Relaxed structures from a DFT study of a regular Hf-O bond near the interface of amorphous HfO2 on amorphous InGaZnO4

They can include metastable forms and reference structures, such as a clean host or a free molecule. Learned potentials proposed many of the starting structures, and made any amorphous part.

A reaction's end (Ga20H2Hf40In20O160Zn20), relaxed in r2SCAN:
262
Lattice="11 0 0 0 11 0 0 0 26.3517" pbc="T T T"
O 7.916 1.09 0.051
O 5.993 8.507 0.099
In 1.725 9.343 0.27
O 4.381 5.682 0.411
O 5.154 0.137 0.498
H 8.432 7.384 0.472
Ga 0.778 4.361 0.71
O 3.418 8.245 0.658
O 10.315 5.632 0.899
Zn 5.183 2.045 1.028
In 9.606 2.095 0.955
O 0.182 7.972 1.17
O 7.685 9.781 1.503
Zn 7.072 7.569 1.575
O 7.187 5.43 1.711
In 4.83 9.563 1.802
In 1.875 1.047 1.929
O 0.714 10.312 1.863
Zn 7.245 0.598 2.033
O 0.676 2.82 1.951
O 1.829 5.36 1.963
In 9.695 9.503 1.974
O 3.62 2.173 2.232
In 3.657 6.601 2.187
Ga 8.982 5.566 2.321
O 6.594 2.417 2.37
Ga 0.664 6.762 2.522
O 8.779 7.506 2.643
O 9.231 0.855 2.704
O 9.208 3.683 2.682
O 5.398 7.743 2.754
O 3.187 10.439 2.828
Zn 2.953 3.814 2.9
Zn 6.221 4.216 2.955
O 2.002 7.834 3.133
O 5.857 10.838 3.397
O 4.517 4.905 3.466
Ga 1.589 9.619 3.613
Zn 4.232 0.921 3.715
O 10.508 5.903 3.695
Zn 8.132 2.433 3.841
In 0.098 3.831 3.802
O 10.431 9.32 4.017
O 1.234 0.652 4.111
In 10.206 0.407 4.643
O 1.998 4.013 4.585
O 7.68 5.966 4.596
In 5.818 7.162 4.727
In 9.14 7.625 4.681
Ga 6.825 10.38 4.868
O 6.766 3.263 5.033
O 3.701 6.838 4.959
O 7.273 8.657 5.088
O 10.214 2.636 5.23
O 8.169 0.672 5.255
O 3.745 1.738 5.388
O 2.097 9.459 5.458
In 3.646 4.822 5.566
Ga 7.255 4.786 5.93
In 2.036 0.649 6.107
Zn 5.426 2.163 6.075
Ga 3.023 8.026 6.138
O 5.96 0.106 6.345
O 5.628 5.584 6.341
O 10.986 10.764 6.534
O 9.931 7.559 6.587
O 4.758 8.481 6.755
Zn 0.43 8.831 6.817
Ga 10.639 3.076 6.97
Ga 7.736 0.988 7.101
O 8.339 4.895 7.423
O 1.84 7.448 7.409
O 0.071 4.789 7.46
Ga 4.874 10.153 7.495
O 1.008 1.95 7.626
O 3.268 4.495 7.589
Ga 9.751 6.105 7.649
O 6.467 2.267 7.708
Zn 5.57 6.968 7.725
O 3.146 10.757 7.734
O 9.196 2.179 7.782
Zn 1.745 5.63 8.106
O 8.463 10.611 8.09
In 10.404 0.415 8.465
O 7.217 7.261 8.687
In 7.804 3.47 8.942
O 0.599 9.555 8.865
O 5.756 10.422 9.063
Zn 2.033 2.291 9.178
Ga 4.204 4.537 9.262
O 4.519 6.443 9.258
In 7.565 9.187 9.257
Ga 2.381 10.011 9.274
Zn 5.502 1.401 9.444
O 10.265 6.693 9.371
O 3.941 2.68 9.56
O 6.099 4.474 10.017
O 3.652 8.909 9.994
O 2.405 5.404 10.115
Ga 10.899 8.357 10.103
O 2.161 0.478 10.307
O 7.18 1.958 10.279
O 10.097 0.954 10.43
Ga 3.161 7.147 10.539
O 9.034 3.977 10.59
In 6.333 6.59 10.553
O 9.268 9.056 10.614
Ga 9.636 5.7 10.806
O 1.34 2.764 10.956
O 1.407 7.913 11.079
O 6.488 8.764 11.086
Ga 4.93 9.848 11.095
O 5.073 0.677 11.319
In 8.307 0.634 11.356
Zn 0.656 0.615 11.573
In 3.399 1.839 11.585
Ga 1.712 4.417 11.641
O 8.178 6.435 11.629
Zn 6.751 3.322 11.706
O 0.013 5.222 11.914
O 4.548 6.75 11.879
O 3.497 3.917 12.146
In 9.872 3.213 12.43
In 8.573 8.445 12.558
O 0.274 9.943 12.55
O 4.227 9.415 12.769
O 7.932 2.158 12.878
Ga 4.464 5.23 12.883
Ga 1.063 8.326 12.963
O 8.041 10.494 13.019
O 6.184 4.521 13.133
O 10.78 1.548 13.202
O 2.647 1.005 13.327
O 10.392 7.483 13.349
O 2.018 6.687 13.441
Zn 5.511 8.245 13.466
O 1.179 3.911 13.589
Zn 7.757 5.784 13.695
O 7.207 7.616 13.843
O 9.389 4.595 13.962
Zn 10.284 10.706 13.952
Hf 0.227 5.72 14.114
Zn 3.291 10.313 14.152
Hf 1.436 2.119 14.461
Hf 7.417 0.958 14.605
O 4.261 5.516 14.711
O 1.851 8.855 14.728
O 5.65 2.245 15.041
Hf 2.991 7.132 15.26
O 4.704 8.222 15.304
Hf 5.669 4.223 15.376
O 8.969 10.867 15.37
O 0.675 0.31 15.503
O 7.338 5.198 15.65
O 8.43 2.348 15.693
O 6.09 10.829 15.716
O 2.884 2.619 15.838
O 1.65 5.65 15.819
O 0.092 2.787 15.92
O 10.195 6.015 15.889
O 3.354 10.731 16.055
Hf 9.19 4.26 16.16
Hf 9.998 1.15 16.549
Hf 4.525 1.264 16.511
Hf 1.307 9.738 16.706
Hf 5.836 9.038 16.758
O 7.51 8.043 16.894
O 2.397 7.855 17.127
O 10.8 8.262 17.102
O 5.376 4.248 17.308
Hf 0.593 6.414 17.421
Hf 1.766 3.357 17.469
O 10.884 4.342 17.628
O 10.486 10.604 17.799
O 8.299 4.598 17.912
O 5.081 7.4 17.882
O 5.851 1.462 18.029
Hf 6.738 6.095 18.107
Hf 9.033 8.751 18.106
O 9.317 1.963 18.273
O 3.465 2.269 18.256
O 2.248 10.27 18.345
O 2.107 5.145 18.545
O 5.102 9.912 18.518
O 7.95 10.395 18.532
O 1.016 2.001 18.663
Hf 3.538 8.499 18.992
Hf 5.215 3.207 19.139
O 8.112 7.174 19.156
Hf 9.82 3.753 19.26
O 10.582 6.143 19.284
Hf 9.671 0.404 19.621
O 5.802 5.29 19.648
Hf 6.304 0.243 19.731
Hf 2.55 0.848 19.679
O 1.655 7.776 19.676
O 9.975 8.96 19.94
O 6.836 2.501 20.164
O 4.555 1.265 20.369
O 8.587 4.76 20.437
Hf 1.367 5.771 20.356
O 0.512 0.169 20.598
O 4.246 7.586 20.631
O 2.991 9.928 20.611
O 9.686 2.196 20.727
O 0.389 4.05 20.712
O 4.136 3.815 20.764
O 8.105 0.158 20.901
Hf 9.254 6.652 20.856
Hf 0.781 9.12 21.024
O 2.263 2.003 21.383
O 5.98 9.915 21.443
Hf 4.627 5.699 21.53
Hf 7.577 3.53 21.719
O 0.141 7.017 21.731
O 7.916 7.83 21.791
Hf 0.367 2.252 21.861
O 2.526 5.919 21.973
O 6.465 5.173 22.213
Hf 4.167 9.238 22.242
Hf 4.127 2.332 22.316
Hf 7.905 9.771 22.37
O 2.066 8.676 22.592
O 10.082 9.54 22.55
O 8.912 5.543 22.732
O 4.03 0.24 22.844
O 6.18 2.434 22.877
O 5.086 7.362 23.043
O 8.787 2.815 23.2
O 4.145 4.286 23.199
O 0.62 0.832 23.428
Hf 7.162 6.709 23.4
Hf 1.513 6.951 23.446
O 0.428 3.412 23.509
O 8.517 0.119 23.974
O 7.252 8.738 24.087
O 3.255 2.138 24.31
Hf 9.664 4.406 24.289
Hf 10.418 10.423 24.341
Hf 7.364 1.973 24.534
O 3.975 9.268 24.479
O 6.128 0.31 24.593
O 0.061 6.032 24.588
O 2.957 6.337 24.683
Hf 4.128 0.243 24.883
O 5.989 5.941 24.933
O 0.65 8.639 24.908
Hf 1.177 2.074 24.989
O 8.552 6.293 24.976
Hf 3.899 4.338 25.158
Hf 4.6 7.426 25.307
O 8.096 3.701 25.441
O 5.469 3.106 25.78
H 8.084 6.491 25.829
O 9.348 9.324 25.818
Hf 7.313 10.013 25.758
O 10.811 0.809 25.901
O 10.645 3.345 25.907
Hf 10.18 7.353 25.886
O 2.168 3.71 25.997
O 2.385 0.385 26.122
Zn 6.634 4.691 26.348

A reaction's end (Ga20H2Hf40In20O160Zn20), relaxed in r2SCAN:
262
Lattice="11 0 0 0 11 0 0 0 26.3517" pbc="T T T"
O 7.905 1.055 0.056
H 8.156 7.098 0.061
O 6.019 8.451 0.171
In 1.704 9.327 0.25
O 4.39 5.706 0.435
O 5.167 0.13 0.485
H 8.419 7.535 0.629
Ga 0.816 4.36 0.696
O 3.412 8.26 0.654
In 9.567 2.144 0.911
O 10.315 5.635 0.876
Zn 5.194 2.054 1.008
O 0.133 7.982 1.131
O 7.68 9.777 1.515
O 7.164 5.471 1.716
Zn 6.9 7.558 1.786
In 4.782 9.59 1.8
In 1.864 1.055 1.91
In 9.703 9.555 1.925
O 0.723 10.312 1.855
Zn 7.244 0.606 2.027
O 0.693 2.839 1.958
O 1.805 5.377 1.964
O 3.624 2.174 2.21
In 3.614 6.606 2.19
O 6.601 2.444 2.348
Ga 8.974 5.553 2.292
Ga 0.622 6.782 2.479
O 8.729 7.496 2.546
O 9.232 0.881 2.678
O 9.198 3.69 2.656
O 3.17 10.461 2.846
Zn 2.937 3.805 2.895
Zn 6.182 4.229 2.936
O 5.275 7.798 2.859
O 1.963 7.844 3.111
O 5.841 10.872 3.375
O 4.486 4.91 3.469
Ga 1.577 9.626 3.606
Zn 4.218 0.949 3.715
O 10.465 5.926 3.665
Zn 8.117 2.449 3.827
In 0.08 3.845 3.787
O 10.374 9.322 3.982
O 1.213 0.646 4.107
In 10.182 0.414 4.624
O 1.973 3.999 4.577
O 7.622 6.01 4.596
In 9.102 7.635 4.623
In 5.744 7.199 4.818
Ga 6.81 10.402 4.84
O 6.75 3.279 5.021
O 3.626 6.809 4.995
O 7.251 8.677 5.042
O 8.15 0.689 5.24
O 10.189 2.651 5.213
O 3.724 1.759 5.391
O 2.055 9.445 5.456
In 3.612 4.793 5.576
Ga 7.23 4.804 5.918
In 2.013 0.647 6.1
Zn 5.416 2.17 6.069
Ga 2.971 8.015 6.16
O 5.939 0.108 6.322
O 5.596 5.575 6.359
O 9.905 7.555 6.541
O 10.956 10.773 6.521
O 4.742 8.465 6.727
Zn 0.384 8.837 6.808
Ga 10.623 3.081 6.955
Ga 7.727 0.99 7.091
O 0.055 4.795 7.444
O 8.322 4.9 7.406
O 1.803 7.464 7.452
Ga 4.862 10.146 7.471
O 0.992 1.953 7.615
O 3.236 4.489 7.602
Ga 9.734 6.113 7.623
O 6.457 2.263 7.7
Zn 5.547 6.96 7.747
O 3.129 10.733 7.712
O 9.183 2.183 7.771
Zn 1.719 5.633 8.124
O 8.449 10.611 8.079
In 10.388 0.424 8.462
O 7.2 7.264 8.685
In 7.789 3.475 8.933
O 0.577 9.568 8.857
O 5.743 10.415 9.037
Zn 2.024 2.295 9.166
Ga 4.188 4.533 9.268
O 4.499 6.44 9.266
In 7.551 9.19 9.253
Ga 2.367 10.004 9.263
Zn 5.495 1.39 9.434
O 10.251 6.698 9.351
O 3.934 2.672 9.551
O 6.089 4.477 10.008
O 3.638 8.908 9.993
O 2.391 5.401 10.118
Ga 10.886 8.36 10.09
O 2.151 0.476 10.29
O 7.167 1.96 10.275
O 10.08 0.962 10.43
Ga 3.147 7.146 10.544
O 9.032 3.978 10.572
In 6.325 6.589 10.56
O 9.256 9.06 10.61
Ga 9.634 5.7 10.791
O 1.336 2.76 10.948
O 1.393 7.917 11.068
O 6.475 8.765 11.079
Ga 4.913 9.838 11.1
O 5.064 0.665 11.305
In 8.291 0.632 11.356
Zn 0.648 0.623 11.563
In 3.393 1.833 11.573
Ga 1.71 4.41 11.643
O 8.179 6.437 11.621
Zn 6.738 3.317 11.703
O 0.009 5.218 11.903
O 4.539 6.748 11.877
O 3.504 3.914 12.126
In 9.865 3.21 12.414
O 0.273 9.949 12.543
In 8.577 8.449 12.56
O 4.222 9.409 12.778
O 7.931 2.159 12.875
Ga 4.46 5.227 12.882
Ga 1.064 8.333 12.957
O 8.024 10.492 13.019
O 6.18 4.519 13.122
O 10.79 1.559 13.2
O 2.652 1.009 13.324
O 10.394 7.487 13.341
O 2.022 6.697 13.428
Zn 5.518 8.253 13.479
O 1.2 3.92 13.582
Zn 7.758 5.777 13.678
O 7.211 7.613 13.838
O 9.401 4.592 13.949
Zn 10.309 10.715 13.959
Hf 0.232 5.724 14.103
Zn 3.29 10.321 14.157
Hf 1.447 2.128 14.46
Hf 7.426 0.956 14.61
O 4.263 5.519 14.709
O 1.854 8.861 14.725
O 5.661 2.248 15.054
Hf 2.995 7.141 15.254
O 4.715 8.222 15.316
Hf 5.671 4.228 15.386
O 8.983 10.867 15.366
O 0.687 0.313 15.502
O 7.351 5.183 15.616
O 8.444 2.344 15.697
O 6.103 10.828 15.723
O 2.898 2.621 15.841
O 1.657 5.659 15.805
O 0.105 2.786 15.92
O 10.205 6.016 15.879
Hf 9.197 4.262 16.145
O 3.362 10.735 16.058
Hf 4.54 1.262 16.523
Hf 10.01 1.149 16.553
Hf 1.317 9.741 16.712
Hf 5.853 9.036 16.769
O 7.524 8.032 16.912
O 2.405 7.857 17.125
O 10.809 8.261 17.103
O 5.406 4.269 17.323
Hf 0.601 6.413 17.411
Hf 1.781 3.354 17.473
O 10.896 4.343 17.626
O 10.504 10.606 17.799
O 8.31 4.613 17.89
O 5.097 7.406 17.896
O 5.875 1.468 18.035
Hf 6.755 6.104 18.132
Hf 9.051 8.751 18.119
O 9.33 1.954 18.284
O 3.487 2.273 18.26
O 2.262 10.271 18.349
O 2.121 5.148 18.535
O 5.116 9.922 18.517
O 7.967 10.396 18.535
O 1.033 2.001 18.668
Hf 3.553 8.504 19.002
Hf 5.245 3.21 19.153
O 8.125 7.189 19.188
Hf 9.83 3.741 19.252
O 10.6 6.158 19.281
Hf 9.692 0.395 19.637
Hf 6.33 0.251 19.738
Hf 2.574 0.847 19.685
O 5.822 5.305 19.673
O 1.677 7.78 19.688
O 10.002 8.998 19.939
O 6.861 2.502 20.178
Hf 1.387 5.77 20.346
O 4.578 1.264 20.372
O 8.573 4.75 20.389
O 0.537 0.177 20.609
O 4.273 7.596 20.641
O 3.015 9.93 20.612
O 0.398 4.052 20.698
O 9.692 2.2 20.751
O 4.174 3.815 20.778
O 8.126 0.143 20.913
Hf 9.273 6.615 20.863
Hf 0.798 9.124 21.036
O 2.288 2.01 21.382
O 6.008 9.901 21.444
Hf 4.677 5.708 21.553
Hf 7.628 3.537 21.744
O 0.161 7.011 21.738
Hf 0.393 2.25 21.86
O 7.983 7.8 21.855
O 2.561 5.907 21.956
O 6.508 5.171 22.246
Hf 4.199 9.221 22.243
Hf 4.153 2.335 22.318
Hf 7.913 9.755 22.386
O 2.1 8.671 22.591
O 10.098 9.547 22.556
O 8.953 5.438 22.678
O 4.047 0.23 22.838
O 6.199 2.436 22.877
O 5.104 7.353 23.058
O 4.167 4.285 23.209
O 8.776 2.814 23.268
O 0.624 0.821 23.432
Hf 1.571 6.933 23.423
O 0.452 3.401 23.504
Hf 7.246 6.676 23.474
O 8.51 0.095 23.99
O 7.224 8.726 24.113
O 3.272 2.126 24.306
Hf 9.68 4.425 24.32
Hf 10.408 10.425 24.35
O 4.002 9.26 24.488
O 6.127 0.308 24.587
Hf 7.34 1.985 24.564
O 0.173 5.977 24.594
O 2.999 6.336 24.685
Hf 4.128 0.237 24.869
O 5.974 5.893 24.924
O 0.646 8.613 24.876
Hf 1.197 2.073 24.981
O 8.642 6.278 24.953
Hf 3.956 4.351 25.17
Hf 4.629 7.426 25.306
O 8.179 3.647 25.557
O 5.532 3.101 25.759
Hf 10.202 7.291 25.786
O 9.327 9.27 25.821
Hf 7.291 10.008 25.77
O 10.805 0.811 25.905
O 10.704 3.346 25.902
O 2.224 3.7 26.009
O 2.384 0.368 26.114
Zn 6.746 4.747 26.313

A reaction's end (Ga20H2Hf40In20O160Zn20), relaxed in r2SCAN:
262
Lattice="11 0 0 0 11 0 0 0 26.3517" pbc="T T T"
O 7.896 1.107 0.055
O 6.088 8.401 0.116
In 1.689 9.309 0.205
O 5.217 0.076 0.467
O 4.351 5.758 0.461
O 3.43 8.3 0.681
Ga 0.899 4.296 0.754
In 9.597 2.126 0.921
Zn 5.24 2.03 0.995
O 0.166 7.967 1.033
O 10.516 5.635 1.094
O 7.634 9.803 1.532
O 7.19 5.425 1.678
Zn 6.957 7.509 1.706
In 9.7 9.527 1.817
In 4.828 9.583 1.836
O 0.741 10.285 1.843
In 1.893 1.021 1.927
O 0.711 2.79 1.989
Zn 7.278 0.612 2.092
O 1.883 5.291 2.061
O 3.665 2.132 2.215
In 3.608 6.605 2.249
Ga 8.978 5.51 2.321
O 6.607 2.419 2.383
Ga 0.601 6.719 2.415
O 8.78 7.454 2.358
O 9.251 0.87 2.669
O 9.224 3.667 2.673
O 5.331 7.765 2.818
Zn 2.994 3.756 2.936
Zn 6.194 4.216 2.89
O 3.191 10.425 2.866
O 1.924 7.801 3.082
O 5.848 10.852 3.412
O 4.531 4.886 3.502
Ga 1.571 9.585 3.573
Zn 4.231 0.921 3.735
O 10.461 5.939 3.726
In 0.122 3.857 3.806
Zn 8.149 2.458 3.866
O 10.344 9.299 3.913
O 1.22 0.615 4.1
O 7.658 5.985 4.528
In 9.143 7.612 4.548
In 10.189 0.38 4.592
O 2.012 3.941 4.624
In 5.777 7.19 4.785
O 3.647 6.818 4.95
Ga 6.84 10.377 4.857
O 7.295 8.648 5.002
O 6.782 3.26 5.063
O 8.17 0.675 5.242
O 10.201 2.643 5.204
O 3.743 1.709 5.415
O 2.031 9.41 5.436
In 3.643 4.807 5.577
Ga 7.262 4.814 5.895
In 2.01 0.621 6.089
Zn 5.429 2.16 6.076
Ga 2.982 8.006 6.139
O 5.974 0.082 6.343
O 5.635 5.61 6.335
O 9.906 7.541 6.511
O 10.953 10.753 6.503
O 4.75 8.461 6.714
Zn 0.388 8.812 6.785
Ga 10.635 3.064 6.946
Ga 7.735 0.984 7.093
O 0.07 4.776 7.447
O 8.33 4.907 7.402
O 1.821 7.439 7.431
Ga 4.867 10.137 7.476
O 0.997 1.931 7.616
O 3.275 4.503 7.602
Ga 9.758 6.107 7.603
O 6.457 2.248 7.718
Zn 5.546 6.963 7.749
O 3.126 10.707 7.701
O 9.188 2.179 7.769
Zn 1.735 5.617 8.118
O 8.45 10.607 8.089
In 10.396 0.406 8.447
O 7.192 7.271 8.699
O 0.581 9.545 8.844
In 7.798 3.471 8.927
O 5.73 10.404 9.056
Zn 2.022 2.281 9.17
Ga 4.195 4.532 9.282
O 4.507 6.437 9.28
O 10.251 6.684 9.345
In 7.554 9.194 9.268
Ga 2.364 9.995 9.258
Zn 5.503 1.393 9.444
O 3.933 2.674 9.557
O 6.095 4.475 10.027
O 3.631 8.898 9.994
O 2.39 5.4 10.131
Ga 10.887 8.345 10.083
O 2.153 0.469 10.287
O 7.177 1.962 10.282
O 10.099 0.943 10.414
O 9.004 3.977 10.6
In 6.328 6.593 10.568
Ga 3.144 7.142 10.555
O 9.263 9.046 10.614
Ga 9.622 5.699 10.792
O 1.35 2.759 10.957
O 1.382 7.908 11.082
O 6.478 8.772 11.1
Ga 4.91 9.847 11.086
O 5.063 0.672 11.312
In 8.316 0.653 11.359
Zn 0.651 0.619 11.567
In 3.392 1.839 11.575
O 8.177 6.442 11.634
Zn 6.766 3.35 11.703
Ga 1.699 4.413 11.659
O 10.985 5.214 11.922
O 4.541 6.747 11.896
O 3.499 3.916 12.149
In 9.851 3.241 12.463
In 8.569 8.449 12.56
O 0.271 9.954 12.563
O 4.205 9.411 12.759
O 7.924 2.173 12.888
Ga 4.469 5.222 12.895
Ga 1.044 8.329 12.967
O 8.079 10.51 13.028
O 10.768 1.563 13.198
O 6.201 4.541 13.159
O 2.635 1.013 13.321
O 1.999 6.687 13.448
O 10.379 7.487 13.377
Zn 5.495 8.236 13.446
O 1.172 3.922 13.594
Zn 7.768 5.804 13.742
O 7.199 7.629 13.851
Zn 10.255 10.724 13.946
O 9.376 4.606 14.012
Hf 0.21 5.725 14.144
Zn 3.279 10.318 14.14
Hf 1.427 2.123 14.461
Hf 7.422 0.984 14.62
O 4.255 5.511 14.722
O 1.843 8.858 14.729
O 5.654 2.27 15.054
Hf 2.983 7.132 15.258
O 4.698 8.218 15.29
Hf 5.681 4.245 15.397
O 8.966 10.896 15.393
O 0.668 0.33 15.512
O 8.425 2.374 15.718
O 7.345 5.227 15.729
O 6.084 10.84 15.696
O 2.876 2.624 15.833
O 1.639 5.656 15.835
O 0.087 2.817 15.922
O 10.191 6.019 15.935
O 3.348 10.736 16.04
Hf 9.194 4.269 16.237
Hf 4.52 1.272 16.501
Hf 10.006 1.175 16.568
Hf 5.836 9.045 16.731
Hf 1.31 9.745 16.694
O 7.528 8.085 16.896
O 2.407 7.859 17.122
O 10.812 8.273 17.122
O 5.364 4.286 17.323
Hf 1.765 3.363 17.469
Hf 0.608 6.426 17.458
O 10.889 4.344 17.669
O 10.473 10.614 17.821
O 5.098 7.408 17.875
O 5.851 1.483 18.006
O 8.315 4.629 18.018
Hf 6.748 6.113 18.119
Hf 9.042 8.778 18.108
O 3.472 2.287 18.244
O 9.345 2.033 18.279
O 2.249 10.268 18.329
O 5.104 9.93 18.477
O 7.971 10.429 18.547
O 1.039 1.963 18.622
O 2.118 5.153 18.554
Hf 3.553 8.504 18.978
Hf 5.212 3.225 19.131
O 8.12 7.196 19.164
Hf 9.836 3.844 19.347
O 10.589 6.119 19.325
Hf 9.656 0.477 19.613
Hf 2.571 0.851 19.647
Hf 6.306 0.259 19.713
O 5.862 5.287 19.68
O 1.663 7.779 19.656
O 9.969 8.858 19.974
O 6.862 2.539 20.114
O 4.572 1.294 20.347
Hf 1.387 5.766 20.378
O 0.493 0.165 20.589
O 4.269 7.595 20.612
O 3.01 9.936 20.576
O 9.721 2.227 20.725
O 0.47 4.023 20.733
O 8.733 4.859 20.701
O 4.159 3.839 20.772
O 8.097 0.219 20.898
Hf 9.264 6.829 20.897
Hf 0.813 9.13 20.999
O 2.279 1.97 21.361
O 5.964 9.951 21.38
Hf 4.663 5.73 21.559
Hf 7.489 3.569 21.7
O 0.173 7.043 21.746
O 7.834 7.879 21.823
Hf 0.395 2.196 21.867
O 2.564 5.963 21.972
Hf 4.182 9.245 22.226
Hf 4.118 2.342 22.313
O 6.506 5.246 22.266
Hf 7.877 9.833 22.373
O 2.081 8.742 22.562
O 10.012 9.558 22.554
O 4.043 0.226 22.827
O 6.155 2.451 22.852
O 5.049 7.4 23.048
O 8.741 2.906 23.139
O 4.136 4.285 23.2
O 8.904 5.853 23.159
O 0.617 0.786 23.447
Hf 1.557 7.01 23.443
O 0.506 3.357 23.508
Hf 7.13 6.819 23.525
O 8.502 0.172 24
O 7.11 8.902 24.056
O 3.259 2.105 24.283
Hf 9.792 4.376 24.272
Hf 10.383 10.392 24.368
Hf 7.359 2.018 24.513
O 0.193 6.011 24.549
O 3.941 9.268 24.508
O 6.096 0.395 24.58
O 2.959 6.35 24.696
O 0.602 8.62 24.835
Hf 4.117 0.243 24.862
O 5.835 5.851 24.879
Hf 1.22 2.039 25.005
Hf 3.991 4.376 25.172
Hf 4.536 7.437 25.362
O 8.175 3.641 25.465
O 8.057 6.971 25.531
H 9.392 5.442 25.687
O 5.53 3.119 25.77
Hf 10.116 7.147 25.829
Hf 7.262 10.123 25.788
O 10.804 0.793 25.912
O 10.74 3.345 25.932
H 7.411 7.625 25.876
O 9.291 9.311 25.881
O 2.271 3.668 26.024
O 2.392 0.381 26.125
Zn 6.819 4.8 26.23
